Relaxed structures from a DFT study of one Mn atom on free-standing monolayer 1H-TaS2 with one S vacancy in the upper face

They can include metastable forms and reference structures, such as a clean host or a free molecule. Learned potentials proposed many of the starting structures, and made any amorphous part.

A slab (MnS31Ta16, net moment 2 μB), relaxed in rev-vdW-DF2:
48
Lattice="13.3021 0 0 -6.6511 11.52 0 0 0 17" pbc="T T F"
S 9.973 -0.001 6.716
S 13.274 0.018 6.729
S -1.663 2.886 6.716
S 1.669 2.922 6.696
S -4.948 8.619 6.733
S 4.957 8.616 6.697
S -3.286 11.497 6.733
S 6.661 0.007 6.817
S 5.004 2.882 6.776
S 8.31 2.884 6.791
S 6.659 5.747 6.776
S 0.005 5.762 6.752
S 3.331 5.758 6.803
S 9.977 5.75 6.817
S -1.664 8.642 6.775
S 1.665 8.637 6.752
Ta 1.688 0.966 8.166
Ta 6.66 9.578 8.166
Ta 4.977 0.98 8.342
Ta 11.586 0.992 8.253
Ta -0.004 3.825 8.297
Ta 3.321 3.8 8.33
Ta -1.615 6.728 8.344
Ta 1.622 6.745 8.339
Ta 5.022 6.746 8.33
Ta 8.292 6.721 8.341
Ta -3.316 9.596 8.328
Ta 0.019 9.557 8.344
Ta 3.338 9.613 8.297
Ta 8.379 0.965 8.35
Ta 6.663 3.834 8.354
Ta 10.006 3.783 8.35
S 1.617 2.811 9.842
S 5.027 8.717 9.841
S 3.295 0.011 9.921
S 6.663 0.005 9.88
S -1.603 2.813 9.889
S 4.987 2.886 9.913
S 8.318 2.879 9.918
S 0.011 5.721 9.907
S 9.98 5.75 9.88
S 3.331 5.758 9.869
S 6.646 5.76 9.913
S -1.681 8.652 9.911
S 1.703 8.652 9.907
S 8.29 8.663 9.921
S 3.414 11.504 9.889
Mn -5.599 10.914 10.304

A slab (MnS31Ta16, net moment 2 μB), relaxed in rev-vdW-DF2:
48
Lattice="13.3021 0 0 -6.6511 11.52 0 0 0 17" pbc="T T F"
S 0.009 0.016 6.723
S 3.316 0.001 6.725
S -1.677 2.917 6.697
S 1.654 2.879 6.731
S -4.969 8.613 6.7
S 4.939 8.614 6.742
S 3.276 11.491 6.733
S 6.628 0.005 6.822
S 4.973 2.877 6.793
S 8.28 2.879 6.79
S 3.316 5.743 6.817
S 6.627 5.745 6.78
S -0.001 5.759 6.757
S 9.964 5.758 6.81
S -1.669 8.638 6.767
S 1.659 8.633 6.773
Ta 11.602 0.965 8.169
Ta 6.638 9.584 8.168
Ta 1.693 0.976 8.262
Ta 8.332 0.965 8.347
Ta -0.005 3.822 8.302
Ta 9.984 3.788 8.333
Ta -1.614 6.729 8.341
Ta 4.995 6.716 8.35
Ta 8.272 6.738 8.331
Ta -3.347 9.612 8.299
Ta 0.007 9.557 8.35
Ta 3.308 9.592 8.335
Ta 4.926 0.965 8.356
Ta 3.296 3.792 8.36
Ta 6.618 3.835 8.361
Ta 1.626 6.733 8.351
S 11.679 2.804 9.848
S 8.265 8.711 9.841
S 6.628 0.003 9.885
S 9.999 0.008 9.932
S 1.595 2.808 9.891
S 4.968 2.872 9.93
S 8.301 2.883 9.908
S -0.011 5.719 9.913
S 3.312 5.745 9.896
S 6.644 5.759 9.919
S 9.963 5.757 9.867
S 1.676 8.645 9.927
S -1.709 8.652 9.898
S 5.008 8.66 9.927
S -3.422 11.503 9.892
Mn 5.587 10.909 10.303

A slab (MnS31Ta16, net moment 2 μB), relaxed in rev-vdW-DF2:
48
Lattice="13.3021 0 0 -6.6511 11.52 0 0 0 17" pbc="T T F"
Mn -5.161 10.66 6.662
S 3.491 0.048 6.931
S 8.354 8.473 6.932
S 6.685 0.026 7.142
S 9.935 0.016 7.13
S 1.669 2.939 7.052
S 5.02 2.913 7.117
S 8.296 2.891 7.118
S 11.604 2.908 7.13
S -0.01 5.741 7.121
S 6.638 5.716 7.117
S 9.971 5.717 7.142
S -1.639 8.626 7.057
S 4.941 8.605 7.052
S 1.674 8.657 7.121
S 3.328 5.758 7.154
S 13.206 0.056 7.94
Ta 1.961 1.089 8.601
Ta 6.688 9.278 8.601
Ta -3.284 9.576 8.585
Ta 5.003 1.005 8.68
Ta 8.31 1.03 8.723
Ta 0.005 3.832 8.682
Ta 3.348 3.804 8.688
Ta 6.665 3.832 8.709
Ta 9.915 3.809 8.723
Ta -1.68 6.743 8.669
Ta 1.636 6.735 8.679
Ta 5.03 6.718 8.688
Ta 8.282 6.685 8.68
Ta -0.029 9.603 8.669
Ta 3.335 9.599 8.682
Ta 11.324 1.142 8.79
S 1.629 2.856 10.247
S -3.332 5.774 10.241
S -0.015 5.756 10.235
S 3.323 5.761 10.225
S -4.958 8.66 10.211
S -1.694 8.657 10.219
S 1.658 8.654 10.235
S 4.992 8.681 10.247
S -3.328 11.484 10.212
S -0.015 11.518 10.241
S -1.649 2.941 10.338
S 4.989 2.881 10.272
S 8.283 2.898 10.32
S 6.65 5.759 10.271
S 3.28 11.477 10.338

A slab (MnS31Ta16, net moment 2 μB), relaxed in rev-vdW-DF2:
48
Lattice="13.3021 0 0 -6.6511 11.52 0 0 0 17" pbc="T T F"
S -1.662 2.925 6.734
S 1.66 2.924 6.745
S 4.985 8.637 6.736
S 8.306 8.637 6.729
S -3.291 11.505 6.702
S 3.286 11.502 6.698
S 6.64 11.494 6.722
S 6.645 0.001 6.812
S 4.989 2.898 6.782
S 8.297 2.899 6.794
S 0.005 5.755 6.774
S 3.335 5.766 6.819
S 6.645 5.764 6.795
S 9.96 5.766 6.824
S -1.665 8.634 6.771
S 1.663 8.629 6.759
Ta 1.671 0.965 8.169
Ta 11.615 0.977 8.171
Ta 4.952 0.977 8.334
Ta 8.362 0.966 8.335
Ta -0.004 3.847 8.338
Ta 9.982 3.81 8.349
Ta 0.019 9.543 8.344
Ta -3.35 9.602 8.301
Ta 3.336 9.603 8.305
Ta 6.652 9.558 8.267
Ta 3.334 3.825 8.352
Ta 6.637 3.861 8.364
Ta -1.623 6.721 8.352
Ta 1.634 6.732 8.354
Ta 5.013 6.757 8.364
Ta 8.276 6.76 8.36
S -3.411 11.515 9.843
S 6.646 0.003 9.87
S 1.654 2.84 9.927
S 11.644 2.844 9.935
S 4.985 2.876 9.922
S 8.304 2.879 9.909
S 0.002 5.735 9.93
S 3.33 5.767 9.9
S 6.647 5.77 9.934
S 9.962 5.767 9.888
S -5.023 8.721 9.895
S -1.697 8.662 9.897
S 1.692 8.657 9.916
S 5.015 8.723 9.894
S 3.41 11.512 9.852
Mn -0.003 1.208 10.302

A slab (MnS31Ta16, net moment 2 μB), relaxed in rev-vdW-DF2:
48
Lattice="13.3021 0 0 -6.6511 11.52 0 0 0 17" pbc="T T F"
S -1.675 2.996 6.809
S 1.669 2.995 6.804
S -3.259 11.413 6.812
S 3.247 11.417 6.811
S 5.013 2.886 6.902
S 8.28 2.885 6.893
S 6.647 5.74 6.934
S -0.004 5.751 6.933
S -1.68 8.607 6.937
S 1.673 8.609 6.941
S -0.002 11.48 6.927
S 3.341 5.772 6.968
S 9.955 5.77 6.965
S 4.994 8.619 6.975
S 8.3 8.617 6.975
S 6.646 11.479 8.126
Ta 2.007 1.177 8.271
Ta 11.285 1.178 8.273
Ta 5.004 0.98 8.461
Ta 8.287 0.983 8.46
Ta 3.379 3.824 8.482
Ta 6.654 3.836 8.495
Ta 9.906 3.825 8.478
Ta -0.002 3.866 8.489
Ta -1.65 6.695 8.515
Ta 1.643 6.696 8.516
Ta 5.035 6.668 8.542
Ta 8.264 6.666 8.541
Ta -0.009 9.543 8.492
Ta -3.3 9.571 8.505
Ta 3.303 9.574 8.503
Ta 6.654 9.177 8.682
Mn -0.005 1.368 10.046
S -3.354 11.515 10.015
S -0.001 11.498 10.02
S 3.343 11.516 10.016
S 1.69 2.875 10.109
S 5.004 2.853 10.058
S 8.291 2.85 10.062
S 11.604 2.877 10.106
S -0.004 5.709 10.085
S 3.32 5.728 10.064
S 6.648 5.696 10.118
S 9.978 5.724 10.062
S -1.669 8.626 10.076
S 1.665 8.628 10.071
S -4.906 8.606 10.196
S 4.9 8.611 10.193

A slab (MnS31Ta16, net moment 3 μB), relaxed in rev-vdW-DF2:
48
Lattice="13.3021 0 0 -6.6511 11.52 0 0 0 17" pbc="T T F"
S -3.193 11.427 6.809
S 3.191 11.431 6.807
S 6.649 0.002 6.938
S 4.979 2.913 6.918
S 8.319 2.914 6.923
S 6.647 5.722 6.939
S -0.003 5.99 6.883
S -4.937 8.558 6.867
S 4.932 8.561 6.87
S -1.654 8.675 6.928
S 1.65 8.675 6.923
S -1.537 2.868 6.989
S 1.541 2.871 6.989
S 3.307 5.717 6.97
S 9.987 5.718 6.971
S 6.654 11.476 7.737
Ta 6.648 9.243 8.419
Ta 2.182 0.929 8.483
Ta 11.125 0.928 8.479
Ta 8.247 1.045 8.501
Ta 5.057 1.05 8.502
Mn 0.001 2.023 8.529
Ta 3.306 3.779 8.533
Ta 6.641 3.81 8.513
Ta 9.992 3.774 8.531
Ta 0.001 4.352 8.545
Ta 5.006 6.675 8.514
Ta 8.283 6.678 8.513
Ta -1.749 6.816 8.529
Ta 1.743 6.823 8.529
Ta -3.331 9.541 8.493
Ta 3.314 9.544 8.493
Ta 0.001 9.623 8.515
S 6.65 0.01 10.075
S -1.523 2.809 10.056
S 1.522 2.81 10.06
S 4.988 2.897 10.11
S 8.311 2.898 10.104
S 3.325 5.731 10.085
S 6.648 5.734 10.088
S 9.969 5.731 10.083
S 4.982 8.639 10.076
S 8.313 8.634 10.081
S -1.672 8.701 10.1
S 1.67 8.7 10.105
S -0.003 6.003 10.193
S -3.233 11.447 10.185
S 3.234 11.45 10.182

A slab (MnS31Ta16, net moment 3 μB), relaxed in rev-vdW-DF2:
48
Lattice="13.3021 0 0 -6.6511 11.52 0 0 0 17" pbc="T T F"
S -0.004 6.003 6.807
S -3.233 11.447 6.815
S 3.234 11.451 6.818
S 6.65 0.01 6.925
S -1.523 2.81 6.944
S 1.522 2.81 6.94
S 4.988 2.898 6.89
S 8.311 2.898 6.897
S 3.324 5.731 6.915
S 6.647 5.734 6.912
S 9.969 5.731 6.918
S 4.982 8.639 6.923
S 8.313 8.634 6.918
S -1.673 8.7 6.9
S 1.669 8.7 6.894
Ta 2.182 0.929 8.517
Ta 11.125 0.928 8.521
Ta 5.057 1.05 8.498
Ta 8.247 1.044 8.499
Mn 0.001 2.024 8.471
Ta 3.306 3.779 8.467
Ta 6.641 3.81 8.487
Ta 9.992 3.773 8.469
Ta 0.001 4.352 8.456
Ta 5.005 6.676 8.486
Ta 8.284 6.679 8.487
Ta -1.749 6.816 8.471
Ta 1.743 6.824 8.471
Ta -3.332 9.541 8.506
Ta 3.314 9.543 8.507
Ta 0 9.623 8.485
Ta 6.648 9.243 8.579
S 6.655 11.476 9.262
S -1.537 2.868 10.011
S 1.541 2.871 10.011
S 3.307 5.717 10.03
S 9.987 5.718 10.03
S 6.649 0.002 10.062
S 4.979 2.913 10.083
S 8.319 2.914 10.077
S 6.647 5.723 10.061
S -0.003 5.991 10.117
S -4.937 8.559 10.133
S 4.931 8.562 10.129
S -1.654 8.676 10.072
S 1.65 8.675 10.077
S -3.194 11.427 10.191
S 3.191 11.431 10.193

A slab (MnS31Ta16, net moment 1 μB), relaxed in rev-vdW-DF2:
48
Lattice="13.3021 0 0 -6.6511 11.52 0 0 0 17" pbc="T T F"
S 5.446 8.117 6.152
S -4.577 8.514 6.742
S 6.774 5.517 6.964
S 3.245 5.725 7.03
S 3.397 0.047 7.071
S 1.624 2.915 7.09
S 8.343 2.775 7.23
S 4.994 2.851 7.151
S -3.224 5.638 7.153
S 0.007 5.747 7.192
S -1.505 8.649 7.197
S 6.686 0.032 7.298
S 11.619 2.814 7.29
Mn 3.931 9.201 7.337
S 1.705 8.719 7.469
S 3.325 11.432 7.525
Ta 6.764 9.13 7.871
S 6.526 11.491 8.115
Ta 5.09 6.67 8.328
Ta 8.299 6.655 8.512
Ta 1.88 1.101 8.637
Ta -3.284 9.63 8.589
Ta 3.33 3.844 8.661
Ta 6.67 3.81 8.712
Ta -1.646 6.725 8.74
Ta 4.971 0.987 8.775
Ta 0.018 3.841 8.77
Ta 9.91 3.805 8.821
Ta 1.668 6.656 8.773
Ta -0.063 9.716 8.918
Ta 8.249 1.009 8.957
Ta 11.355 1.202 9.072
S 4.971 8.811 9.537
Ta 2.814 9.888 9.559
S 8.161 8.726 9.881
S 3.482 5.844 10.144
S 6.608 5.853 10.097
S 9.891 5.84 10.235
S 1.689 2.894 10.286
S 4.942 2.95 10.279
S -0.013 5.751 10.32
S -1.804 8.649 10.306
S -3.428 11.488 10.265
S 8.226 3.002 10.425
S 6.514 0.091 10.483
S -1.616 3.071 10.501
S 1.417 8.422 10.662
S 9.923 0.297 10.848

A slab (MnS31Ta16, net moment 2 μB), relaxed in rev-vdW-DF2:
48
Lattice="13.3021 0 0 -6.6511 11.52 0 0 0 17" pbc="T T F"
S -0.062 0.316 6.526
S -1.71 3.407 6.603
S 1.667 2.897 6.917
S 3.363 11.373 6.899
S 8.242 2.865 6.975
S -3.387 5.933 7.047
S 0.014 5.941 6.984
S -3.414 11.473 7.045
S 0.033 11.503 7.047
S 4.959 2.809 7.08
S 3.349 5.747 7.06
S 6.621 5.755 7.13
S 1.689 8.641 7.084
S -1.697 8.691 7.067
S 5.109 8.619 7.17
S 8.276 8.622 7.273
Ta 11.492 1.523 7.953
Mn 5.629 10.894 8.263
Ta 1.384 0.901 8.406
Ta 0.055 3.971 8.418
Ta 8.432 0.963 8.527
Ta 9.868 3.958 8.48
Ta 4.968 0.884 8.607
Ta 3.252 3.83 8.597
Ta 6.678 3.82 8.638
Ta 1.681 6.676 8.637
Ta -1.643 6.777 8.626
Ta -0.002 9.6 8.631
Ta 4.935 6.619 8.73
Ta 3.363 9.442 8.672
Ta -3.297 9.579 8.709
Ta 8.292 6.594 8.76
Ta 6.663 9.135 9.064
S 10.532 0.015 9.869
S -1.649 2.942 9.879
S 1.509 2.76 10.019
S 3.086 0.037 10.096
S 6.753 0.008 10.139
S 4.932 2.79 10.147
S 8.38 2.815 10.116
S -0.012 5.735 10.147
S 3.264 5.632 10.237
S -3.261 5.716 10.206
S 1.644 8.632 10.213
S -1.626 8.65 10.241
S 6.612 5.641 10.295
S 4.844 8.418 10.458
S -4.809 8.557 10.474

A slab (MnS31Ta16, net moment 2 μB), relaxed in rev-vdW-DF2:
48
Lattice="13.3021 0 0 -6.6511 11.52 0 0 0 17" pbc="T T F"
S 1.592 3.004 6.816
S -4.907 8.58 6.802
S 4.845 8.64 6.815
S -3.232 11.481 6.803
S 4.999 2.911 6.898
S 8.284 2.897 6.926
S 6.629 5.736 6.898
S -0.051 5.771 6.942
S 3.278 5.788 6.928
S -1.683 8.652 6.929
S 1.628 8.679 6.942
S 6.662 0.021 6.965
S 9.945 0.034 6.983
S 11.595 2.89 6.983
S 9.964 5.741 6.965
S 13.255 0.029 8.136
Ta 2.017 1.157 8.273
Ta 6.657 9.196 8.271
Ta 4.994 1.024 8.481
Ta 8.27 1.046 8.545
Ta 3.346 3.849 8.459
Ta 6.641 3.846 8.496
Ta 9.881 3.834 8.545
Ta -0.027 3.876 8.506
Ta 4.991 6.699 8.459
Ta 8.261 6.684 8.48
Ta -1.698 6.759 8.515
Ta 1.598 6.758 8.491
Ta -3.312 9.593 8.487
Ta -0.051 9.612 8.515
Ta 3.281 9.605 8.506
Ta 11.26 1.178 8.691
S 1.634 2.873 10.014
S 3.293 5.779 10.016
S 4.981 8.67 10.014
Mn -5.471 10.839 10.047
S 3.328 0.04 10.109
S 6.609 0.024 10.066
S 4.963 2.92 10.06
S 8.244 2.921 10.132
S -0.031 5.772 10.071
S 6.604 5.763 10.059
S 9.935 5.785 10.066
S 8.281 8.619 10.108
S -1.72 8.673 10.087
S 1.637 8.661 10.071
S -1.667 2.982 10.197
S 3.235 11.473 10.198

A slab (MnS31Ta16, net moment 2 μB), relaxed in rev-vdW-DF2:
48
Lattice="13.3021 0 0 -6.6511 11.52 0 0 0 17" pbc="T T F"
S -1.608 2.986 6.811
S -4.859 8.623 6.815
S 4.899 8.565 6.807
S 3.225 11.46 6.811
S 5.01 2.881 6.932
S 8.298 2.894 6.891
S 6.662 5.722 6.901
S -3.286 5.769 6.927
S 0.037 5.753 6.941
S 1.675 8.635 6.934
S -1.638 8.658 6.937
S 3.345 0.01 6.971
S 6.637 0 6.964
S 1.69 2.874 6.972
S 3.328 5.728 6.968
S 0.036 0.01 8.142
Ta 11.278 1.146 8.275
Ta 6.641 9.179 8.279
Ta 5.017 1.017 8.538
Ta 8.295 1.016 8.477
Ta 3.401 3.813 8.54
Ta 6.661 3.826 8.494
Ta 9.947 3.837 8.46
Ta 0.018 3.859 8.502
Ta -1.613 6.744 8.493
Ta 1.678 6.736 8.516
Ta 5.034 6.669 8.482
Ta 8.308 6.682 8.461
Ta -3.284 9.581 8.504
Ta 0.032 9.588 8.515
Ta 3.308 9.576 8.491
Ta 2.037 1.155 8.673
S -1.645 2.854 10.016
S -3.301 5.758 10.02
S -4.99 8.651 10.017
S 6.687 0.004 10.061
S 9.963 0.021 10.107
S 5.048 2.901 10.117
S 8.333 2.902 10.062
S 0.017 5.749 10.071
S 6.687 5.746 10.058
S 3.355 5.767 10.063
S -1.649 8.64 10.076
S 5.009 8.604 10.113
S 1.708 8.656 10.085
Mn 5.461 10.825 10.053
S 1.651 2.955 10.188
S -3.25 11.456 10.193

A slab (MnS31Ta16, net moment 1 μB), relaxed in rev-vdW-DF2:
48
Lattice="13.3021 0 0 -6.6511 11.52 0 0 0 17" pbc="T T F"
S 5.44 8.106 6.445
Mn 3.749 9.457 6.564
S -4.79 8.586 7.016
S 6.733 5.573 7.136
S 3.365 0.026 7.164
S -1.664 2.908 7.243
S 1.666 2.938 7.168
S 5.006 2.863 7.209
S -3.272 5.723 7.241
S 3.287 5.742 7.171
S 0.013 5.756 7.225
S -1.602 8.671 7.243
S 6.659 0.04 7.309
S 9.947 0.084 7.273
S 8.324 2.852 7.264
S 1.674 8.674 7.269
S 13.257 0.025 7.803
Ta 6.531 9.214 8.263
Ta 5.069 6.657 8.6
Ta 1.876 1.118 8.73
Ta 8.273 6.702 8.675
Ta -3.328 9.622 8.727
Ta 4.966 1.015 8.828
Ta 3.359 3.819 8.764
Ta 6.651 3.794 8.803
Ta 9.954 3.808 8.835
Ta 0.015 3.858 8.803
Ta -1.615 6.735 8.797
Ta 1.657 6.725 8.796
Ta 8.307 0.994 8.899
Ta 11.435 1.164 8.9
Ta 0.014 9.645 8.865
Ta 3.177 9.764 9.012
S 5.037 8.658 10.108
S 8.168 8.743 10.104
S 3.391 5.803 10.262
S 6.632 5.782 10.267
S 9.936 5.824 10.304
S -1.726 8.672 10.349
S 6.601 0.038 10.424
S 1.669 2.904 10.366
S 4.97 2.914 10.388
S 8.296 2.938 10.432
S 0.014 5.767 10.373
S 1.623 8.589 10.448
S -3.402 11.503 10.355
S -1.619 2.965 10.456
S 9.996 0.1 10.555

A slab (MnS31Ta16, net moment 3 μB), relaxed in rev-vdW-DF2:
48
Lattice="13.3021 0 0 -6.6511 11.52 0 0 0 17" pbc="T T F"
S 3.424 0.01 6.731
S 9.93 0.188 6.652
S 1.715 2.951 6.733
S 5.138 8.508 6.651
S -1.648 2.88 6.81
S 5.033 2.899 6.803
S 8.308 2.892 6.825
S 6.66 5.743 6.827
S 0.047 5.762 6.814
S 1.614 8.615 6.793
S -4.97 8.654 6.811
S -1.634 8.673 6.815
S -3.311 5.764 6.861
S 3.356 5.809 6.862
S 0.063 11.517 6.858
Mn 3.433 9.655 7.417
S 0.003 0.003 7.481
Ta 1.941 1.111 8.271
Ta 0.029 3.837 8.346
Ta -3.303 9.626 8.348
Ta 5.026 0.996 8.378
Ta 8.375 1.014 8.422
Ta 11.348 1.033 8.41
Ta 3.384 3.84 8.375
Ta 6.662 3.842 8.387
Ta 9.976 3.797 8.396
Ta -1.6 6.747 8.376
Ta 8.277 6.738 8.394
Ta 1.662 6.762 8.411
Ta 5.069 6.751 8.421
Ta 6.582 9.31 8.411
Ta 0.031 9.577 8.413
Ta 3.39 9.63 9.651
S 3.329 0.012 9.928
S -1.583 2.895 9.947
S 1.674 2.87 9.923
S 0.017 5.718 9.935
S -3.3 5.772 9.909
S -4.925 8.697 9.948
S -1.688 8.668 9.936
S 6.678 0.006 9.957
S 5.013 2.889 9.96
S 8.301 2.921 9.971
S 6.681 5.724 9.967
S 3.346 5.772 9.95
S 1.423 8.503 10.222
S 9.991 0.349 10.348
S 5.308 8.477 10.349

A slab (MnS31Ta16, net moment 2 μB), relaxed in rev-vdW-DF2:
48
Lattice="13.3021 0 0 -6.6511 11.52 0 0 0 17" pbc="T T F"
Mn 5.164 10.666 6.66
S 9.814 0.052 6.931
S 4.946 8.477 6.926
S -1.674 2.936 7.046
S -4.945 8.612 7.049
S 3.364 0.014 7.124
S 6.616 0.024 7.136
S 1.69 2.908 7.127
S 5.002 2.889 7.112
S 8.285 2.914 7.113
S 0.008 5.742 7.114
S 3.326 5.719 7.141
S 6.663 5.718 7.115
S 9.973 5.76 7.146
S 1.64 8.629 7.051
S -1.676 8.658 7.113
S 0.095 0.055 7.948
Ta 11.344 1.097 8.603
Ta 6.611 9.275 8.603
Ta 3.285 9.584 8.579
Ta 4.989 1.022 8.717
Ta 8.293 1.006 8.673
Ta -0.011 3.837 8.677
Ta 3.382 3.806 8.719
Ta 6.633 3.826 8.702
Ta 9.958 3.814 8.684
Ta -1.639 6.74 8.673
Ta 1.668 6.746 8.666
Ta 5.019 6.687 8.675
Ta 8.275 6.724 8.683
Ta -3.328 9.591 8.682
Ta 0.027 9.597 8.664
Ta 1.984 1.137 8.789
S -1.631 2.858 10.247
S -3.323 5.763 10.222
S 0.012 5.757 10.232
S 3.328 5.775 10.234
S -4.994 8.684 10.247
S -1.657 8.653 10.235
S 1.694 8.662 10.214
S 4.951 8.661 10.21
S 0.014 11.518 10.235
S 3.323 11.487 10.205
S 1.641 2.943 10.332
S 5.017 2.896 10.313
S 8.314 2.883 10.263
S 6.651 5.759 10.261
S -3.28 11.476 10.34
